Relaxed structures from a DFT study of these cases:
- tetraisopropoxohafnium adsorbed on amorphous Ta2O5 with 4.7 OH per nm²
- the reaction O-H* + Hf(OiPr)4 → O-Hf(OiPr)3* + iPrOH (Hf(OiPr)4 = tetraisopropoxohafnium) on amorphous Ta2O5 with 4.7 OH per nm²
- the reaction Hf(OiPr)4 → Hf(OiPr)3* + OiPr* (Hf(OiPr)4 = tetraisopropoxohafnium) on amorphous Ta2O5 with 4.7 OH per nm²

They can include metastable forms and reference structures, such as a clean host or a free molecule. Learned potentials proposed many of the starting structures, and made any amorphous part.

A slab (C9H32HfO69Ta24), relaxed in r2SCAN+rVV10 with the first 49 atoms held:
135
Lattice="11.1278 0 0 -0.443 11.4116 0 0 0 35" pbc="T T F"
H 3.724 9.519 6
H 2.882 7.387 6.176
O 2.842 9.295 6.318
O 2.924 6.495 6.567
H 0.595 9.244 6.573
H 1.854 0.684 7.546
O 0.745 9.534 7.479
H 6.773 5.905 7.679
O 9.882 7.999 7.74
O 7.698 6.181 7.752
O 4.599 10.291 7.785
O 2.536 0.328 8.125
O 4.84 5.154 8.054
Ta 2.679 9.712 8.248
Ta 3.183 6.081 8.387
O 7.596 0.341 8.471
O 9.711 10.951 8.577
H 5.228 4.593 8.747
O 1.61 5.16 8.701
O 10.525 2.332 8.774
O 10.202 5.142 8.752
Ta 9.133 6.652 8.841
O 3.209 7.957 8.753
Ta 5.841 0.005 9.033
O 1.934 2.64 8.963
Ta 10.502 9.309 9.037
O 4.866 1.625 9.154
Ta 9.224 1.087 9.33
Ta 0.371 3.85 9.551
O 7.918 2.576 9.663
O 1.227 9.525 9.707
Ta 3.028 1.444 9.814
O 8.508 8.423 9.819
O 3.427 10.754 9.916
O -0.254 7.551 10.129
O 3.652 5.793 10.381
O 8.093 5.995 10.474
O 5.946 4.169 10.618
O 5.814 10.594 10.649
Ta 7.89 4.029 10.814
O 9.86 3.814 10.904
O 9.649 0.663 11.041
O 5.704 8.032 10.97
O 10.435 9.963 11.014
O 1.763 1.004 11.234
O 3.557 2.826 11.165
O 1.224 3.877 11.188
Ta 7.494 7.897 11.373
O 2.809 8.551 11.393
Ta 4.331 4.617 11.555
Ta 0.796 8.425 11.561
Ta 4.364 9.532 11.558
Ta -0.237 11.404 12.238
O -0.041 2.028 12.545
O 1.256 6.778 12.45
O 7.718 9.385 12.483
O 3.779 11.162 12.518
O 8.001 3.519 12.59
Ta 1.955 2.708 12.711
O 10.223 8.074 12.739
O 0.983 9.989 12.719
O 5.373 5.551 12.862
Ta 10.043 3.576 12.989
O 2.931 4.583 12.969
O 9.991 5.416 12.972
O 7.715 6.805 12.983
O 4.902 8.993 13.307
O 3.572 2.239 13.64
O 9.645 11.109 13.692
O 1.593 0.865 13.787
O 0.801 3.91 13.856
Ta 1.763 5.825 14.043
Ta 3.436 0.336 14.082
Ta 9.656 6.966 14.09
Ta 8.177 10.098 14.213
Ta 6.507 5.939 14.314
O 3.102 7.121 14.285
O 6.548 11.049 14.312
O 9.39 3.097 14.729
O 0.151 6.622 14.934
O 2.845 9.96 14.866
O 8.671 8.437 14.979
Ta 4.126 8.564 15.001
O 8.323 5.599 15.123
O 6.208 4.276 15.218
O 5.738 7.276 15.252
O 4.685 0.727 15.521
Ta 7.907 3.614 15.788
O 2.339 5.317 15.886
O 7.225 1.907 16.033
Ta 6.379 0.129 16.126
O 7.946 10.691 16.198
H 1.83 4.669 16.382
O 5.085 9.68 16.364
H 3.009 6.889 16.732
H 1.101 10.903 16.709
O 3.443 7.769 16.785
H 8.313 10.225 16.956
H 2.991 1.56 17.364
O 8.367 4.014 17.578
H 8.095 8.421 17.691
C 0.796 10.842 17.757
H 0.319 0.006 17.882
O 6.5 0.174 18.017
H 6.246 6.786 17.99
H 0.588 9.794 17.987
H 1.056 7.17 18.09
H 8.187 3.405 18.3
Hf 4.127 9.047 18.29
C 2.647 1.432 18.393
O 3.075 10.624 18.489
H 1.757 2.047 18.551
H 6.218 10.821 18.615
C 1.895 11.379 18.662
C 8.211 8.554 18.772
H 2.973 5.853 18.967
H 8.512 9.581 19.001
H 3.439 1.781 19.056
C 1.078 6.847 19.133
C 6.434 6.819 19.07
H 9.014 7.889 19.098
H 0.49 5.93 19.216
O 5.916 9.184 19.158
H 7.201 6.072 19.286
O 3.252 7.81 19.491
C 6.904 8.211 19.472
H 5.52 6.547 19.6
C 2.507 6.62 19.608
H 0.606 7.62 19.746
H 1.579 11.267 19.709
H 7.062 8.24 20.558
C 2.553 6.141 21.05
H 2.028 5.19 21.161
H 3.585 6.009 21.378
H 2.08 6.88 21.7

A slab (C9H32HfO69Ta24), relaxed in r2SCAN+rVV10 with the first 49 atoms held:
135
Lattice="11.1278 0 0 -0.443 11.4116 0 0 0 35" pbc="T T F"
H 3.724 9.519 6
H 2.882 7.387 6.176
O 2.842 9.295 6.318
O 2.924 6.495 6.567
H 0.595 9.244 6.573
H 1.854 0.684 7.546
O 0.745 9.534 7.479
H 6.773 5.905 7.679
O 9.882 7.999 7.74
O 7.698 6.181 7.752
O 4.599 10.292 7.785
O 2.536 0.328 8.125
O 4.84 5.154 8.054
Ta 2.679 9.712 8.248
Ta 3.183 6.081 8.387
O 7.596 0.341 8.471
O 9.711 10.951 8.577
H 5.228 4.592 8.747
O 1.61 5.16 8.701
O 10.525 2.332 8.774
O 10.202 5.142 8.752
Ta 9.133 6.652 8.841
O 3.209 7.957 8.753
Ta 5.841 0.005 9.033
O 1.934 2.64 8.963
Ta 10.502 9.309 9.037
O 4.866 1.625 9.154
Ta 9.224 1.087 9.33
Ta 0.372 3.85 9.551
O 7.918 2.576 9.663
O 1.227 9.526 9.707
Ta 3.028 1.444 9.814
O 8.508 8.423 9.819
O 3.427 10.754 9.916
O -0.254 7.551 10.129
O 3.652 5.792 10.381
O 8.093 5.994 10.474
O 5.946 4.169 10.618
O 5.814 10.594 10.649
Ta 7.89 4.029 10.814
O 9.86 3.814 10.904
O 9.649 0.663 11.041
O 5.704 8.032 10.97
O 10.435 9.963 11.014
O 1.763 1.004 11.234
O 3.557 2.826 11.165
O 1.224 3.877 11.188
Ta 7.494 7.897 11.373
O 2.809 8.551 11.393
Ta 4.326 4.615 11.554
Ta 0.794 8.421 11.558
Ta 4.371 9.517 11.571
Ta -0.228 11.402 12.232
O 1.259 6.778 12.442
O -0.042 2.034 12.549
O 7.702 9.386 12.471
O 3.78 11.148 12.537
O 7.999 3.512 12.592
Ta 1.946 2.717 12.71
O 10.213 8.064 12.707
O 0.983 9.984 12.722
O 5.352 5.554 12.875
Ta 10.024 3.572 13.003
O 2.923 4.583 12.962
O 9.979 5.408 12.976
O 7.693 6.792 12.976
O 4.874 8.953 13.334
O 3.593 2.253 13.646
O 9.668 11.121 13.691
O 1.615 0.883 13.783
O 0.794 3.91 13.852
Ta 1.748 5.823 14.048
Ta 3.467 0.381 14.087
Ta 9.643 6.985 14.076
Ta 8.166 10.152 14.193
O 6.62 11.214 14.229
Ta 6.519 5.904 14.307
O 3.09 7.112 14.321
O 9.395 3.118 14.768
O 0.143 6.637 14.92
O 8.634 8.439 14.908
Ta 4.026 8.624 15.022
O 2.787 9.998 14.951
O 6.254 4.189 15.147
O 8.312 5.605 15.103
O 5.773 7.174 15.38
O 4.752 0.695 15.503
Ta 7.924 3.636 15.841
O 2.323 5.247 15.854
Ta 6.472 0.155 16.119
O 5.346 9.572 16.136
O 7.306 1.897 16.21
O 7.936 10.611 16.187
H 1.812 4.608 16.359
H 3.274 6.814 16.709
O 3.699 7.686 16.839
H 7.995 9.843 16.836
H 10.32 8.496 17.241
H 9.712 6.839 17.398
H 4.211 4.391 17.455
Hf 5.814 7.915 17.522
O 8.306 4.268 17.567
O 7.686 8.545 17.721
H 7.803 5.044 17.886
C 9.947 7.752 17.949
O 6.307 -0.001 17.993
H 2.806 9.861 18.043
O 6.083 6.086 18.2
C 4.168 4.65 18.514
H 5.65 10.622 18.532
H 3.457 5.472 18.641
H 10.745 7.524 18.659
C 8.721 8.276 18.673
H 9.369 10.328 18.799
H 6.202 4.183 18.948
C 5.537 5.053 19.024
O 5.095 8.921 19.041
H 3.794 3.787 19.069
C 2.981 10.099 19.092
H 3.454 11.082 19.154
H 8.349 7.499 19.358
C 9 9.542 19.463
H 2.015 10.15 19.6
H 3.34 8.075 19.683
C 3.859 9.042 19.743
H 8.09 9.899 19.946
H 9.755 9.357 20.229
C 5.509 5.521 20.468
H 4.838 6.377 20.571
H 6.505 5.823 20.796
H 5.156 4.722 21.124
C 4.161 9.363 21.196
H 4.669 10.328 21.264
H 4.811 8.603 21.632
H 3.241 9.415 21.78

A slab (C12H40HfO70Ta24), relaxed in r2SCAN+rVV10 with the first 49 atoms held:
147
Lattice="11.1278 0 0 -0.443 11.4116 0 0 0 35" pbc="T T F"
H 3.724 9.519 6
H 2.882 7.387 6.176
O 2.842 9.295 6.318
O 2.924 6.495 6.567
H 0.595 9.244 6.573
H 1.854 0.684 7.546
O 0.745 9.534 7.479
H 6.773 5.905 7.679
O 9.882 7.999 7.74
O 7.698 6.181 7.752
O 4.599 10.292 7.785
O 2.536 0.328 8.125
O 4.84 5.154 8.054
Ta 2.679 9.712 8.248
Ta 3.183 6.081 8.387
O 7.596 0.341 8.471
O 9.711 10.951 8.577
H 5.228 4.592 8.747
O 1.61 5.16 8.701
O 10.525 2.332 8.774
O 10.202 5.142 8.752
Ta 9.133 6.652 8.841
O 3.209 7.957 8.753
Ta 5.841 0.005 9.033
O 1.934 2.64 8.963
Ta 10.502 9.309 9.037
O 4.866 1.625 9.154
Ta 9.224 1.087 9.33
Ta 0.372 3.85 9.551
O 7.918 2.576 9.663
O 1.227 9.526 9.707
Ta 3.028 1.444 9.814
O 8.508 8.423 9.819
O 3.427 10.754 9.916
O -0.254 7.551 10.129
O 3.652 5.792 10.381
O 8.093 5.994 10.474
O 5.946 4.169 10.618
O 5.814 10.594 10.649
Ta 7.89 4.029 10.814
O 9.86 3.814 10.904
O 9.649 0.663 11.041
O 5.704 8.032 10.97
O 10.435 9.963 11.014
O 1.763 1.004 11.234
O 3.557 2.826 11.165
O 1.224 3.877 11.188
Ta 7.494 7.897 11.373
O 2.809 8.551 11.393
Ta 0.814 8.473 11.535
Ta 4.334 4.603 11.551
Ta 4.387 9.509 11.613
Ta 0.235 0.013 12.214
O 7.71 9.417 12.436
O 1.239 6.806 12.501
O 3.797 11.201 12.522
O -0.038 2.029 12.561
O 7.977 3.557 12.581
Ta 1.943 2.712 12.73
O 10.243 8.099 12.728
O 1.007 9.997 12.712
O 5.391 5.446 12.908
Ta 10.001 3.564 13.003
O 2.912 4.63 12.996
O 7.715 6.807 12.999
O 9.997 5.42 13.061
O 4.834 8.95 13.319
O 3.564 2.296 13.674
O 9.725 11.1 13.68
O 1.644 0.864 13.771
O 0.785 3.902 13.87
Ta 1.714 5.831 14.008
Ta 3.509 0.367 14.094
Ta 9.596 7.044 14.073
Ta 8.175 10.212 14.128
O 7.194 0.017 14.154
Ta 6.531 5.863 14.351
O 3.043 7.068 14.454
O 9.319 3.027 14.66
O 8.589 8.51 14.911
O 2.984 10.038 14.977
O 0.069 6.664 15.055
O 8.371 5.747 15.216
Ta 4.118 8.505 15.189
O 6.452 4.259 15.326
O 5.672 7.145 15.288
O 4.871 0.834 15.425
H 0.431 9.557 15.533
O 5.64 9.713 15.915
Ta 6.619 0.451 16.004
H 10.821 3.857 16.025
O 1.862 5.24 16.022
Ta 8.244 3.871 16.065
O 8.082 10.857 16.104
O 7.503 2.058 16.26
H 2.733 5.156 16.423
H 6.171 9.193 16.532
C 0.039 9.762 16.532
O 10.235 4.346 16.622
H -0.146 10.837 16.605
H 10.222 9.228 16.652
H 8.407 10.344 16.849
O 3.663 8.074 16.95
H 7.746 8.296 17.13
Hf 0.237 6.145 17.281
H 2.701 7.891 17.263
H 1.972 9.794 17.436
O 1.244 7.892 17.471
C 1.008 9.295 17.598
O 6.355 0.101 17.883
O 7.886 4.053 17.891
O 9.684 6.852 17.924
H 2.998 3.536 18.174
C 7.822 8.335 18.22
H 5.418 10.76 18.215
H 7.838 6.225 18.489
H 8.395 9.22 18.52
H 7.412 2.274 18.744
C 8.518 7.062 18.68
H 6.825 8.41 18.662
H 9.858 2.502 18.842
O 1.007 5.269 18.8
H 1.62 2.721 18.929
H 3.62 5.904 18.927
C 0.525 9.616 19.001
C 7.839 3.232 19.062
C 2.461 3.39 19.116
H 0.422 10.696 19.134
H 10.684 9.148 19.176
C 9.246 3.016 19.585
H 5.937 4.076 19.614
C 1.966 4.721 19.664
H 1.229 9.239 19.745
H 3.143 2.908 19.821
H 9.728 3.97 19.809
C 3.099 5.714 19.871
C 6.909 3.88 20.069
H 2.708 6.666 20.234
C 8.846 7.094 20.165
H 7.322 4.821 20.435
H 9.49 7.942 20.403
H 9.218 2.409 20.493
H 9.367 6.182 20.459
H 1.475 4.538 20.632
H 3.823 5.334 20.595
H 7.932 7.181 20.758
H 6.764 3.212 20.92

A slab (C12H40HfO70Ta24), relaxed in r2SCAN+rVV10 with the first 49 atoms held:
147
Lattice="11.1278 0 0 -0.443 11.4116 0 0 0 35" pbc="T T F"
H 3.724 9.519 6
H 2.882 7.387 6.176
O 2.842 9.295 6.318
O 2.924 6.495 6.567
H 0.595 9.244 6.573
H 1.854 0.684 7.546
O 0.745 9.534 7.479
H 6.773 5.905 7.679
O 9.882 7.999 7.74
O 7.698 6.181 7.752
O 4.599 10.292 7.785
O 2.536 0.328 8.125
O 4.84 5.154 8.054
Ta 2.679 9.712 8.248
Ta 3.183 6.081 8.387
O 7.596 0.341 8.471
O 9.711 10.951 8.577
H 5.228 4.592 8.747
O 1.61 5.16 8.701
O 10.525 2.332 8.774
O 10.202 5.142 8.752
Ta 9.133 6.652 8.841
O 3.209 7.957 8.753
Ta 5.841 0.005 9.033
O 1.934 2.64 8.963
Ta 10.502 9.309 9.037
O 4.866 1.625 9.154
Ta 9.224 1.087 9.33
Ta 0.372 3.85 9.551
O 7.918 2.576 9.663
O 1.227 9.526 9.707
Ta 3.028 1.444 9.814
O 8.508 8.423 9.819
O 3.427 10.754 9.916
O -0.254 7.551 10.128
O 3.652 5.792 10.381
O 8.093 5.994 10.474
O 5.946 4.169 10.618
O 5.814 10.594 10.649
Ta 7.89 4.029 10.814
O 9.86 3.814 10.904
O 9.649 0.663 11.041
O 5.704 8.032 10.97
O 10.435 9.963 11.014
O 1.763 1.004 11.234
O 3.557 2.826 11.165
O 1.224 3.877 11.188
Ta 7.494 7.897 11.373
O 2.809 8.551 11.393
Ta 4.337 4.603 11.55
Ta 0.816 8.478 11.535
Ta 4.388 9.512 11.612
Ta 0.22 0.02 12.217
O 7.716 9.416 12.429
O 1.234 6.803 12.492
O 3.78 11.193 12.515
O -0.057 2.035 12.559
O 7.973 3.547 12.583
Ta 1.931 2.71 12.719
O 1.008 10.007 12.708
O 10.255 8.109 12.75
O 5.396 5.449 12.907
Ta 9.989 3.574 13.028
O 2.921 4.621 12.996
O 9.973 5.432 13.046
O 7.718 6.808 13.004
O 4.85 8.961 13.32
O 3.54 2.273 13.666
O 9.702 11.1 13.674
O 1.603 0.864 13.773
O 0.783 3.915 13.842
Ta 1.715 5.819 13.992
Ta 3.463 0.342 14.082
Ta 9.581 7.045 14.071
Ta 8.153 10.21 14.131
O 6.704 11.398 14.134
Ta 6.534 5.862 14.352
O 3.047 7.067 14.429
O 9.326 3.087 14.702
O 8.559 8.507 14.906
O 0.055 6.631 15.046
O 2.951 10.006 14.954
O 8.382 5.724 15.244
Ta 4.109 8.497 15.171
O 6.436 4.264 15.323
O 5.665 7.136 15.287
O 4.802 0.804 15.423
H 0.41 9.571 15.452
H 0.502 2.495 15.891
O 5.624 9.706 15.921
Ta 6.563 0.437 15.978
O 1.874 5.274 15.998
Ta 8.199 3.87 16.113
O 8.064 10.896 16.095
O 7.392 2.068 16.179
H 2.738 5.198 16.416
C 0.002 9.796 16.44
H -0.192 10.871 16.48
H 6.093 9.208 16.602
H 10.19 9.257 16.565
O 3.672 8.084 16.949
H 8.39 10.403 16.853
C 0.509 2.516 16.979
O 10.029 4.37 16.977
H 7.732 8.459 17.125
H 9.535 2.363 17.169
Hf 0.256 6.214 17.229
H 2.694 7.95 17.232
H 1.337 3.138 17.319
H 0.661 1.502 17.356
O 1.237 7.964 17.396
H 1.919 9.881 17.384
C 10.333 3.061 17.527
C 0.962 9.361 17.527
O 9.724 7.021 17.822
O 6.327 0.141 17.868
O 7.549 4.044 17.924
H 7.87 6.228 18.116
H 6.777 3.529 18.178
H 3.81 5.787 18.247
C 7.767 8.347 18.211
H 3.395 4.046 18.259
H 5.423 10.807 18.257
C 8.493 7.041 18.5
H 6.75 8.319 18.615
O 1.164 5.438 18.742
H 8.291 9.201 18.655
C 3.519 4.939 18.877
C 0.442 9.663 18.921
C 10.265 3.051 19.043
H 0.259 10.735 19.037
H 10.637 9.124 19.094
H 10.381 2.026 19.401
H 9.309 3.44 19.385
H -0.058 3.662 19.448
H 4.338 4.751 19.575
C 2.236 5.263 19.634
H 1.163 9.353 19.679
H 2.685 7.354 19.859
C 8.714 6.809 19.985
H 9.227 5.859 20.14
H 1.99 4.411 20.286
H 9.328 7.607 20.41
C 2.399 6.509 20.49
H 7.761 6.781 20.519
H 1.459 6.751 20.989
H 3.171 6.362 21.248
